Relaxed point defects in In7AlP8 (F-43m)

Each is one defect in a periodic cell, named by the atoms that it adds and removes. Nearby atoms may have rearranged, and its site needn't be the most stable one. Unless it was free, the lattice is the bulk crystal's, which may come from another functional.

One interstitial P atom (Al4In28P33, charge -2, atomic moments summing to 0.5 μB), loosely relaxed in r2SCAN+rVV10:
65
Lattice="0 11.663 0 -11.663 0 0 0 0 11.663" pbc="T T T"
In -5.835 5.815 0.014
Al -0.09 5.757 0.032
In -0.013 11.661 0.01
Al -5.722 0.135 0.173
P -7.255 1.426 1.439
P -10.284 4.431 1.396
P -1.414 7.223 1.395
P -7.308 7.293 1.439
P -10.204 10.181 1.435
P -4.416 10.263 1.438
P -1.467 1.463 1.469
P -4.369 4.36 1.47
In -11.651 2.924 2.909
In -5.85 2.893 2.909
In -2.906 5.841 2.905
In -8.764 5.85 2.921
In -11.645 8.724 2.918
In -5.847 8.734 2.926
In -8.772 11.645 2.929
In -2.923 11.646 2.918
P -10.324 1.386 4.424
P -4.372 1.456 4.376
P -7.274 4.345 4.373
P -1.459 4.374 4.37
P -4.442 7.174 4.414
P -10.172 7.321 4.433
P -7.312 10.187 4.402
P -1.47 10.222 4.384
Al -0.195 0.046 5.718
Al -5.785 5.625 5.683
In -8.787 2.882 5.845
In -2.919 2.918 5.838
In -11.659 5.831 5.832
In -2.948 8.709 5.837
In -5.836 11.659 5.83
In -8.714 8.782 6.019
P -7.048 6.986 7.004
P -10.488 10.444 7.049
P -1.447 1.41 7.223
P -4.425 4.392 7.216
P -7.31 1.425 7.308
P -10.188 4.398 7.31
P -1.439 7.302 7.305
P -4.401 10.183 7.304
In -11.65 2.896 8.725
In -2.929 5.84 8.726
In -8.698 5.982 8.724
In -5.92 8.724 8.731
In -11.533 8.785 8.729
P -8.441 8.974 8.73
In -5.844 2.906 8.753
In -8.732 11.545 8.759
In -2.934 11.654 8.759
P -10.202 1.418 10.194
P -7.303 4.394 10.193
P -1.424 4.405 10.241
P -4.407 7.285 10.2
P -1.448 10.196 10.196
P -4.418 1.423 10.295
P -10.393 7.114 10.373
P -7.013 10.475 10.529
In -8.708 8.781 11.539
In -8.757 2.92 11.643
In -2.93 8.756 11.648
In -2.906 2.926 11.655

One interstitial Al atom (Al5In28P32, charge +3), relaxed in r2SCAN+rVV10:
65
Lattice="0 11.663 0 -11.663 0 0 0 0 11.663" pbc="T T T"
In -8.759 2.91 0.004
P -7.257 1.355 1.364
P -10.301 4.409 1.371
P -1.358 7.262 1.359
P -4.399 10.308 1.363
P -1.458 1.467 1.452
P -4.435 4.431 1.523
P -7.223 7.22 1.526
P -10.19 10.195 1.451
In -8.763 0.001 2.914
In -2.889 0.008 2.911
In -5.825 2.714 2.905
In -11.655 2.896 2.915
In -8.933 5.832 2.92
Al -5.821 5.83 2.904
In -2.719 5.842 2.914
In -11.649 8.759 2.905
In -5.811 8.934 2.913
P -10.288 1.371 4.427
P -4.342 1.419 4.413
P -1.431 4.334 4.406
P -7.179 4.472 4.383
P -4.487 7.167 4.403
P -10.236 7.319 4.416
P -7.322 10.225 4.399
P -1.375 10.279 4.407
In -0.001 5.822 5.844
In -5.834 11.651 5.841
In -8.818 2.838 5.873
In -2.916 2.914 5.859
Al -5.839 5.819 5.95
In -8.75 8.755 5.862
In -2.83 8.823 5.871
Al -0.006 11.654 5.852
P -1.395 1.395 7.224
P -4.425 4.425 7.247
P -7.237 7.233 7.24
P -10.265 10.271 7.23
P -7.276 1.451 7.287
P -10.205 4.376 7.288
P -1.449 7.281 7.287
P -4.374 10.204 7.285
In -2.904 0.015 8.746
In -5.823 2.907 8.739
In -0.004 2.895 8.744
In -8.751 5.836 8.738
In -2.907 5.833 8.735
In -5.828 8.746 8.727
In -11.64 8.754 8.748
In -8.752 11.655 8.752
P -10.2 1.456 10.207
P -7.32 4.34 10.179
P -4.332 7.329 10.182
P -1.444 10.215 10.193
P -4.455 1.395 10.271
P -1.395 4.455 10.256
P -10.264 7.199 10.272
P -7.199 10.258 10.258
In -5.823 5.834 11.468
In -11.654 0.002 11.649
In -2.872 2.882 11.592
In -8.775 8.782 11.593
Al -5.833 11.658 11.649
Al -0.003 5.825 11.652
In -2.889 8.778 11.657

One interstitial Al atom (Al5In28P32, charge +2, atomic moments summing to 0.5 μB), relaxed in r2SCAN+rVV10:
65
Lattice="0 11.663 0 -11.663 0 0 0 0 11.663" pbc="T T T"
P -7.254 1.353 1.356
P -1.45 1.464 1.448
P -10.304 4.411 1.362
P -1.355 7.261 1.356
P -10.193 10.2 1.448
P -4.398 10.31 1.362
P -4.43 4.424 1.52
P -7.231 7.226 1.522
In -8.766 0.005 2.912
In -2.875 0.001 2.911
In -5.831 2.723 2.905
In -11.651 2.893 2.913
In -8.925 5.826 2.918
Al -5.833 5.823 2.914
In -2.736 5.847 2.911
In -11.658 8.772 2.906
In -5.808 8.919 2.911
P -10.285 1.372 4.43
P -4.337 1.419 4.403
P -1.423 4.343 4.399
P -7.206 4.445 4.407
P -4.478 7.177 4.408
P -10.239 7.321 4.407
P -7.314 10.234 4.397
P -1.383 10.27 4.427
In -5.825 11.657 5.848
Al -0.006 11.652 5.845
In -8.798 2.859 5.859
In -2.912 2.918 5.85
In -11.661 5.829 5.851
Al -5.841 5.817 5.938
In -8.748 8.757 5.853
In -2.872 8.781 5.859
P -1.392 1.394 7.222
P -4.421 4.43 7.245
P -7.232 7.238 7.24
P -10.262 10.276 7.229
P -7.275 1.452 7.288
P -10.207 4.377 7.291
P -1.442 7.292 7.293
P -4.362 10.211 7.288
In -2.905 0.017 8.749
In -5.815 2.902 8.737
In -0.01 2.903 8.745
In -8.756 5.843 8.735
In -2.89 5.829 8.737
In -11.638 8.755 8.748
In -5.828 8.761 8.729
In -8.742 11.654 8.754
P -10.201 1.457 10.199
P -7.312 4.348 10.17
P -4.334 7.323 10.173
P -1.442 10.217 10.195
P -4.448 1.39 10.268
P -1.401 4.44 10.267
P -10.268 7.208 10.267
P -7.212 10.251 10.267
In -5.819 5.835 11.486
In -2.905 2.889 11.631
Al -0.006 5.825 11.639
In -8.767 8.749 11.63
Al -5.833 11.653 11.637
In -11.65 0.003 11.652
In -8.754 2.915 11.657
In -2.894 8.773 11.653

One interstitial In atom (Al4In29P32, charge +3), relaxed in r2SCAN+rVV10:
65
Lattice="0 11.663 0 -11.663 0 0 0 0 11.663" pbc="T T T"
In -8.76 2.909 0.003
P -7.259 1.353 1.362
P -10.302 4.408 1.369
P -4.351 4.359 1.439
P -7.296 7.302 1.448
P -1.353 7.267 1.354
P -10.198 10.202 1.45
P -4.394 10.315 1.363
P -1.445 1.459 1.452
In -8.762 -0.001 2.912
In -2.887 0.011 2.91
In -5.813 2.697 2.902
In -11.653 2.897 2.914
In -8.952 5.841 2.925
In -5.835 5.813 2.896
In -2.701 5.836 2.909
In -11.651 8.762 2.904
In -5.818 8.952 2.912
P -10.299 1.356 4.423
P -4.333 1.416 4.42
P -1.427 4.327 4.41
P -10.245 7.329 4.424
P -7.328 10.232 4.409
P -1.366 10.289 4.405
P -7.249 4.403 4.477
P -4.432 7.224 4.477
In -0.003 5.82 5.844
In -5.832 11.652 5.843
In -8.858 2.795 5.902
In -2.911 2.913 5.868
In -8.755 8.762 5.87
In -2.8 8.848 5.885
Al -0.008 11.653 5.852
Al -5.842 5.818 5.988
P -1.394 1.391 7.229
P -10.267 10.277 7.236
P -7.277 1.445 7.294
P -10.21 4.376 7.293
P -4.419 4.42 7.263
P -7.243 7.243 7.255
P -1.446 7.28 7.288
P -4.371 10.205 7.283
In -2.909 0.009 8.742
In -5.823 2.903 8.744
In -0.003 2.898 8.743
In -8.755 5.837 8.741
In -2.902 5.836 8.739
In -11.645 8.75 8.742
In -5.822 8.752 8.729
In -8.751 11.66 8.755
P -10.203 1.458 10.208
P -7.325 4.337 10.174
P -1.383 4.456 10.248
P -4.322 7.339 10.179
P -1.44 10.216 10.188
P -7.197 10.267 10.25
P -4.454 1.382 10.262
P -10.277 7.201 10.263
In -5.822 5.838 11.448
In -2.825 2.835 11.543
In -8.818 8.824 11.545
In -11.653 -0.001 11.649
Al -0.001 5.827 11.654
In -2.883 8.787 11.657
Al -5.832 11.658 11.651

One interstitial In atom (Al4In29P32, charge +1), relaxed in r2SCAN+rVV10:
65
Lattice="0 11.663 0 -11.663 0 0 0 0 11.663" pbc="T T T"
In -0.013 0.008 0.012
In -8.75 2.914 0.024
In -5.826 5.823 0.008
In -2.92 8.753 0.023
Al -5.768 0.06 0.095
Al -0.061 5.77 0.059
In -8.741 8.751 0.128
P -7.226 1.408 1.413
P -10.264 4.427 1.404
P -1.408 7.229 1.402
P -4.417 10.274 1.418
P -1.462 1.468 1.459
P -4.368 4.371 1.455
P -7.265 7.266 1.492
P -10.231 10.225 1.488
In -8.753 0.031 2.919
In -2.907 0.002 2.916
In -11.655 2.92 2.911
In -5.829 2.911 2.904
In -8.74 5.804 2.921
In -2.914 5.835 2.91
In -5.796 8.746 2.92
In -0.025 8.742 2.914
P -7.269 10.228 4.347
P -10.286 1.399 4.429
P -4.372 1.459 4.368
P -7.219 4.408 4.415
P -1.463 4.37 4.365
P -4.433 7.206 4.429
P -10.232 7.26 4.352
P -1.415 10.267 4.418
In -8.753 8.753 5.709
In -5.823 0.012 5.819
Al -0.098 0.061 5.767
In -8.75 2.907 5.795
In -2.92 2.919 5.827
Al -5.77 5.73 5.766
In -0.015 5.819 5.825
In -2.924 8.742 5.794
P -7.155 7.124 7.142
P -1.422 1.409 7.217
P -4.42 4.414 7.223
P -10.367 10.349 7.153
P -7.268 1.482 7.267
P -10.231 4.337 7.262
P -1.492 7.266 7.266
P -4.352 10.224 7.262
In -2.926 0.031 8.746
In -5.799 2.909 8.749
In -0.029 2.905 8.737
In -8.747 5.697 8.741
In -2.915 5.803 8.746
In -5.711 8.738 8.738
In -8.726 8.761 8.724
In -0.131 8.755 8.74
In -8.741 0.117 8.754
P -10.234 1.478 10.229
P -7.268 4.34 10.228
P -4.35 7.262 10.23
P -1.493 10.231 10.227
P -4.433 1.398 10.283
P -1.402 4.423 10.261
P -10.34 7.156 10.335
P -7.146 10.339 10.365
In -2.914 2.919 11.651

One interstitial In atom (Al4In29P32, charge +2, atomic moments summing to 0.6 μB), relaxed in r2SCAN+rVV10:
65
Lattice="0 11.663 0 -11.663 0 0 0 0 11.663" pbc="T T T"
P -7.255 1.353 1.357
P -1.443 1.452 1.449
P -4.331 4.327 1.419
P -10.305 4.411 1.364
P -7.327 7.324 1.423
P -1.356 7.26 1.358
P -10.205 10.211 1.449
P -4.398 10.31 1.363
In -8.764 0.004 2.911
In -2.881 0.001 2.911
In -5.821 2.72 2.903
In -11.653 2.894 2.911
In -8.929 5.835 2.917
In -5.83 5.822 2.902
In -2.733 5.838 2.913
In -11.658 8.767 2.904
In -5.814 8.921 2.912
P -10.298 1.36 4.429
P -4.334 1.416 4.41
P -1.422 4.337 4.405
P -10.242 7.326 4.413
P -7.32 10.234 4.401
P -1.371 10.282 4.421
P -7.281 4.371 4.493
P -4.395 7.259 4.506
In -5.827 11.656 5.846
Al -0.008 11.652 5.844
In -8.843 2.812 5.894
In -2.908 2.913 5.858
In -11.661 5.828 5.85
In -8.754 8.762 5.86
In -2.822 8.832 5.896
Al -5.841 5.817 5.96
P -1.389 1.391 7.227
P -7.238 7.242 7.248
P -10.268 10.278 7.233
P -7.276 1.442 7.296
P -10.213 4.375 7.298
P -4.416 4.424 7.254
P -1.435 7.29 7.299
P -4.365 10.219 7.296
In -2.907 0.014 8.747
In -5.818 2.901 8.74
In -0.005 2.904 8.744
In -8.756 5.84 8.739
In -2.894 5.835 8.74
In -11.643 8.752 8.747
In -5.825 8.758 8.731
In -8.743 11.656 8.753
P -10.202 1.456 10.201
P -7.316 4.343 10.173
P -4.33 7.329 10.178
P -1.44 10.219 10.193
P -4.45 1.378 10.257
P -1.387 4.446 10.252
P -10.28 7.207 10.257
P -7.207 10.265 10.252
In -5.82 5.836 11.482
In -2.845 2.836 11.566
Al -0.006 5.826 11.643
In -8.82 8.809 11.568
Al -5.832 11.653 11.642
In -11.652 0.004 11.654
In -8.757 2.911 11.66
In -2.887 8.779 11.655

P in place of one In atom (Al4In27P33, charge +2), relaxed in r2SCAN+rVV10:
64
Lattice="0 11.663 0 -11.663 0 0 0 0 11.663" pbc="T T T"
In -5.831 5.834 0.004
Al -0.012 5.824 0.007
Al -5.839 11.651 0.006
In -8.769 2.901 0.052
In -2.895 8.774 0.052
P -1.289 1.288 1.286
P -10.377 10.373 1.285
P -7.219 1.392 1.386
P -4.34 4.339 1.443
P -10.271 4.448 1.391
P -1.4 7.214 1.392
P -7.323 7.324 1.446
P -4.449 10.269 1.396
In -8.776 0.066 2.889
In -11.6 2.89 2.891
In -5.832 2.921 2.909
In -8.734 5.832 2.918
In -2.928 5.832 2.922
In -5.829 8.739 2.922
In -0.054 8.764 2.887
In -2.888 11.608 2.891
P -4.349 1.447 4.336
P -1.452 4.34 4.338
P -10.211 7.317 4.34
P -7.324 10.216 4.335
P -7.225 4.435 4.433
P -4.451 7.213 4.447
P -1.395 10.263 4.444
P -10.286 1.38 4.455
In -8.745 2.918 5.82
In -2.926 2.924 5.824
Al -5.839 5.822 5.838
In -0.007 5.833 5.824
In -2.926 8.735 5.826
In -8.743 8.75 5.826
In -5.831 11.658 5.825
Al -0.013 11.652 5.836
P -1.396 1.396 7.211
P -4.431 4.439 7.227
P -7.23 7.227 7.22
P -10.269 10.274 7.216
P -7.318 1.453 7.317
P -10.212 4.343 7.313
P -1.449 7.321 7.32
P -4.342 10.213 7.317
In -5.823 2.92 8.741
In -8.745 5.839 8.739
In -2.915 5.835 8.743
In -5.83 8.74 8.731
In -2.896 0.064 8.768
In -0.05 2.888 8.762
In -11.599 8.769 8.768
In -8.763 11.61 8.768
P -7.319 4.345 10.206
P -4.347 7.321 10.214
P -4.459 1.38 10.279
P -1.388 4.443 10.263
P -10.284 7.204 10.278
P -7.215 10.266 10.265
P -10.378 1.281 10.38
P -1.29 10.375 10.371
In -2.893 2.89 11.592
In -8.775 8.768 11.595
P -0.002 11.661 11.66

P in place of one In atom (Al4In27P33, charge +1, atomic moments summing to 0.5 μB), loosely relaxed in r2SCAN+rVV10:
64
Lattice="0 11.663 0 -11.663 0 0 0 0 11.663" pbc="T T T"
In -5.843 5.82 0.005
Al -0.005 5.834 0.001
In -2.875 8.793 0.003
P -0.039 11.623 0.034
Al -5.829 11.658 0.001
In -8.797 2.875 0.053
P -1.316 1.382 1.314
P -10.282 10.344 1.313
P -7.213 1.395 1.391
P -10.268 4.456 1.396
P -1.389 7.235 1.381
P -4.426 10.279 1.384
P -4.352 4.36 1.452
P -7.3 7.312 1.455
In -8.753 0.036 2.896
In -11.63 2.913 2.898
In -5.824 2.92 2.915
In -8.734 5.839 2.924
In -2.916 5.851 2.909
In -5.81 8.751 2.91
In -0.007 8.783 2.868
In -2.869 11.655 2.873
P -1.46 4.362 4.348
P -7.304 10.207 4.347
P -10.278 1.387 4.437
P -4.356 1.44 4.353
P -7.229 4.429 4.439
P -4.447 7.217 4.441
P -10.224 7.303 4.355
P -1.384 10.274 4.424
In -8.751 2.911 5.83
In -2.929 2.93 5.822
Al -5.84 5.824 5.833
In -0.013 5.817 5.843
In -8.743 8.744 5.821
In -2.914 8.749 5.806
In -5.846 11.654 5.839
Al -0.004 11.658 5.824
P -1.4 1.394 7.202
P -4.446 4.436 7.229
P -7.233 7.219 7.223
P -10.268 10.269 7.208
P -7.331 1.443 7.332
P -10.22 4.328 7.329
P -1.459 7.312 7.299
P -4.354 10.205 7.296
In -2.903 0.034 8.745
In -8.753 5.833 8.747
In -2.92 5.836 8.737
In -5.824 8.735 8.729
In -11.628 8.761 8.746
In -5.831 2.913 8.75
In -0.058 2.865 8.784
In -8.789 11.606 8.793
P -7.335 4.332 10.217
P -4.355 7.306 10.218
P -4.442 1.384 10.274
P -1.394 4.45 10.264
P -10.278 7.223 10.276
P -7.207 10.264 10.263
P -1.318 10.347 10.274
P -10.402 1.262 10.396
In -2.9 2.911 11.623
In -8.75 8.763 11.625

Al in place of one P atom (Al5In28P31, charge -2), relaxed in r2SCAN+rVV10:
64
Lattice="0 11.663 0 -11.663 0 0 0 0 11.663" pbc="T T T"
In -8.752 2.92 0.003
In -5.834 5.829 0.036
In -2.917 8.75 0.005
P -7.226 1.351 1.344
P -1.463 1.454 1.441
P -4.359 4.329 1.434
P -10.308 4.442 1.355
P -1.412 7.215 1.395
P -7.33 7.306 1.438
P -10.209 10.194 1.44
P -4.442 10.257 1.399
In -8.756 0.015 2.906
In -11.648 2.908 2.908
In -5.889 2.886 2.914
In -8.759 5.772 2.926
In -2.948 5.816 2.919
In -5.843 8.719 2.919
In -0.018 8.749 2.901
In -2.895 11.638 2.909
P -4.342 1.421 4.345
P -10.236 7.316 4.35
P -10.307 1.357 4.443
P -1.448 4.378 4.376
Al -7.144 4.499 4.431
P -7.285 10.218 4.375
P -1.367 10.283 4.429
P -4.406 7.258 4.465
In -8.716 2.95 5.716
In -5.818 0.025 5.838
In -2.933 2.921 5.818
In -11.638 5.842 5.84
In -8.748 8.741 5.818
In -2.882 8.778 5.794
Al -0.004 11.657 5.826
Al -5.772 5.892 5.931
P -1.392 1.398 7.216
P -10.261 10.278 7.222
P -7.309 1.457 7.283
P -10.208 4.351 7.286
P -4.376 4.453 7.286
P -7.216 7.288 7.281
P -1.455 7.305 7.291
P -4.358 10.204 7.289
In -8.718 0 8.736
In -2.913 0.019 8.74
In -5.83 2.91 8.729
In -0.001 2.929 8.728
In -8.754 5.833 8.728
In -11.64 8.751 8.74
In -2.876 5.836 8.779
In -5.823 8.776 8.773
P -10.206 1.454 10.183
P -7.287 4.378 10.203
P -4.375 7.284 10.22
P -1.456 10.208 10.2
P -4.447 1.381 10.273
P -1.375 4.434 10.263
P -10.282 7.214 10.273
P -7.221 10.279 10.263
In -2.906 2.927 11.625
In -8.734 8.755 11.626
In -11.652 0.009 11.654
Al -0.021 5.82 11.66
Al -5.839 11.64 11.657

Al in place of one P atom (Al5In28P31, charge -1, atomic moments summing to 0.5 μB), relaxed in r2SCAN+rVV10:
64
Lattice="0 11.663 0 -11.663 0 0 0 0 11.663" pbc="T T T"
In -2.907 8.76 0.023
In -0.001 11.659 0.007
P -7.268 1.342 1.328
P -10.316 4.405 1.339
P -4.344 4.374 1.422
P -1.4 7.215 1.403
P -7.284 7.32 1.421
P -4.444 10.268 1.407
P -1.471 1.454 1.452
P -10.208 10.186 1.451
In -5.909 2.916 2.78
In -8.727 5.755 2.793
In -8.768 0.005 2.922
In -2.931 0.011 2.922
In -11.655 2.897 2.923
In -2.931 5.835 2.935
In -11.65 8.719 2.916
In -5.825 8.733 2.935
P -4.417 1.498 4.35
P -1.445 4.38 4.377
P -10.162 7.245 4.351
P -7.283 10.218 4.376
P -1.376 10.281 4.416
P -10.314 1.349 4.453
Al -7.16 4.487 4.502
P -4.393 7.269 4.471
In -5.834 0.029 5.845
In -8.747 2.913 5.765
In -2.937 2.941 5.825
In -11.633 5.828 5.845
In -8.73 8.736 5.825
In -2.874 8.785 5.808
Al -0.014 11.646 5.832
Al -5.743 5.918 5.946
P -1.41 1.395 7.204
P -10.266 10.257 7.212
P -7.311 1.451 7.308
P -10.211 4.347 7.305
P -4.375 4.461 7.297
P -7.207 7.286 7.29
P -1.439 7.305 7.285
P -4.355 10.22 7.282
In -2.913 0.021 8.748
In -5.828 2.916 8.736
In -0.02 2.915 8.727
In -8.748 5.834 8.734
In -11.641 8.75 8.749
In -8.735 11.642 8.737
In -2.863 5.846 8.779
In -5.814 8.79 8.77
P -10.232 1.429 10.173
P -7.286 4.379 10.208
P -4.352 7.31 10.208
P -1.457 10.206 10.205
P -4.45 1.383 10.276
P -1.378 4.431 10.27
P -10.279 7.21 10.277
P -7.223 10.276 10.27
In -8.773 2.902 11.618
In -2.905 2.916 11.627
In -8.744 8.755 11.626
In -5.813 5.848 11.656
Al -0.022 5.824 11.657
Al -5.836 11.64 11.656

In in place of one P atom (Al4In29P31, charge -2), loosely relaxed in r2SCAN+rVV10:
64
Lattice="0 11.663 0 -11.663 0 0 0 0 11.663" pbc="T T T"
In -5.833 5.829 0.037
In -2.917 8.751 0.006
P -7.238 1.329 1.323
P -10.331 4.433 1.334
P -1.466 1.451 1.438
P -4.345 4.331 1.422
P -1.417 7.213 1.394
P -7.326 7.32 1.424
P -10.213 10.192 1.436
P -4.444 10.253 1.399
In -8.76 0.008 2.904
In -5.841 2.826 2.858
In -11.655 2.905 2.907
In -8.818 5.822 2.869
In -2.949 5.814 2.924
In -5.843 8.719 2.923
In -0.032 8.757 2.895
In -2.888 11.628 2.904
P -4.326 1.402 4.349
P -10.326 1.338 4.435
P -1.447 4.378 4.378
In -7.117 4.524 4.448
P -10.257 7.332 4.352
P -7.285 10.219 4.375
P -1.365 10.287 4.43
P -4.39 7.273 4.468
In -5.817 0.022 5.84
In -8.766 2.897 5.761
In -2.934 2.923 5.818
In -11.641 5.844 5.843
In -8.747 8.74 5.816
In -2.872 8.789 5.797
Al -0.011 11.65 5.831
Al -5.72 5.942 5.98
P -1.393 1.399 7.215
P -10.261 10.276 7.221
P -7.303 1.444 7.299
P -10.219 4.355 7.3
P -4.359 4.457 7.304
P -7.213 7.304 7.297
P -1.453 7.309 7.294
P -4.353 10.207 7.292
In -2.91 0.021 8.743
In -5.829 2.913 8.732
In -0.009 2.928 8.732
In -8.75 5.834 8.731
In -11.638 8.753 8.742
In -8.72 11.654 8.741
In -2.867 5.844 8.789
In -5.816 8.786 8.782
P -10.209 1.45 10.178
P -7.287 4.377 10.207
P -4.374 7.286 10.224
P -1.455 10.207 10.201
P -4.446 1.381 10.272
P -1.376 4.435 10.261
P -10.282 7.215 10.273
P -7.22 10.278 10.262
In -2.899 2.926 11.617
In -8.736 8.761 11.617
Al -5.836 11.632 11.649
In -11.653 0.009 11.653
In -8.757 2.917 11.66
Al -0.03 5.823 11.65

In in place of one P atom (Al4In29P31, charge -1, atomic moments summing to 0.6 μB), loosely relaxed in r2SCAN+rVV10:
64
Lattice="0 11.663 0 -11.663 0 0 0 0 11.663" pbc="T T T"
In -2.904 8.762 0.028
In -0.003 11.656 0.011
P -7.281 1.321 1.307
P -10.338 4.391 1.317
P -4.329 4.382 1.408
P -1.401 7.215 1.404
P -7.276 7.334 1.408
P -4.444 10.266 1.408
P -1.475 1.451 1.451
P -10.211 10.182 1.451
In -5.874 2.874 2.718
In -8.77 5.788 2.731
In -2.929 0.005 2.924
In 0 2.894 2.921
In -2.93 5.836 2.941
In -11.656 8.721 2.918
In -5.824 8.735 2.94
In -8.77 11.661 2.921
P -4.411 1.494 4.344
P -10.168 7.249 4.345
P -10.337 1.326 4.444
P -1.444 4.38 4.379
P -7.285 10.219 4.379
P -1.375 10.281 4.415
In -7.137 4.506 4.523
P -4.379 7.284 4.477
In -5.832 0.033 5.842
In -8.807 2.853 5.808
In -2.94 2.943 5.823
In -11.63 5.83 5.845
In -8.729 8.732 5.823
In -2.864 8.796 5.814
Al -0.025 11.637 5.836
Al -5.69 5.97 6.001
P -1.414 1.395 7.202
P -10.266 10.255 7.209
P -7.31 1.437 7.321
P -10.224 4.349 7.32
P -4.356 4.466 7.317
P -7.203 7.305 7.309
P -1.433 7.31 7.285
P -4.352 10.228 7.282
In -5.83 2.919 8.737
In -0.031 2.912 8.731
In -8.745 5.835 8.736
In -8.738 11.632 8.742
In -2.912 0.024 8.751
In -2.848 5.856 8.788
In -11.636 8.751 8.752
In -5.805 8.803 8.779
P -10.239 1.423 10.168
P -7.286 4.379 10.209
P -4.346 7.314 10.209
P -1.457 10.206 10.205
P -4.452 1.384 10.276
P -1.379 4.43 10.27
P -10.278 7.211 10.278
P -7.223 10.274 10.27
In -8.779 2.894 11.607
In -2.9 2.914 11.62
In -8.745 8.76 11.621
Al -5.834 11.631 11.65
Al -0.03 5.826 11.651
In -5.809 5.851 11.652
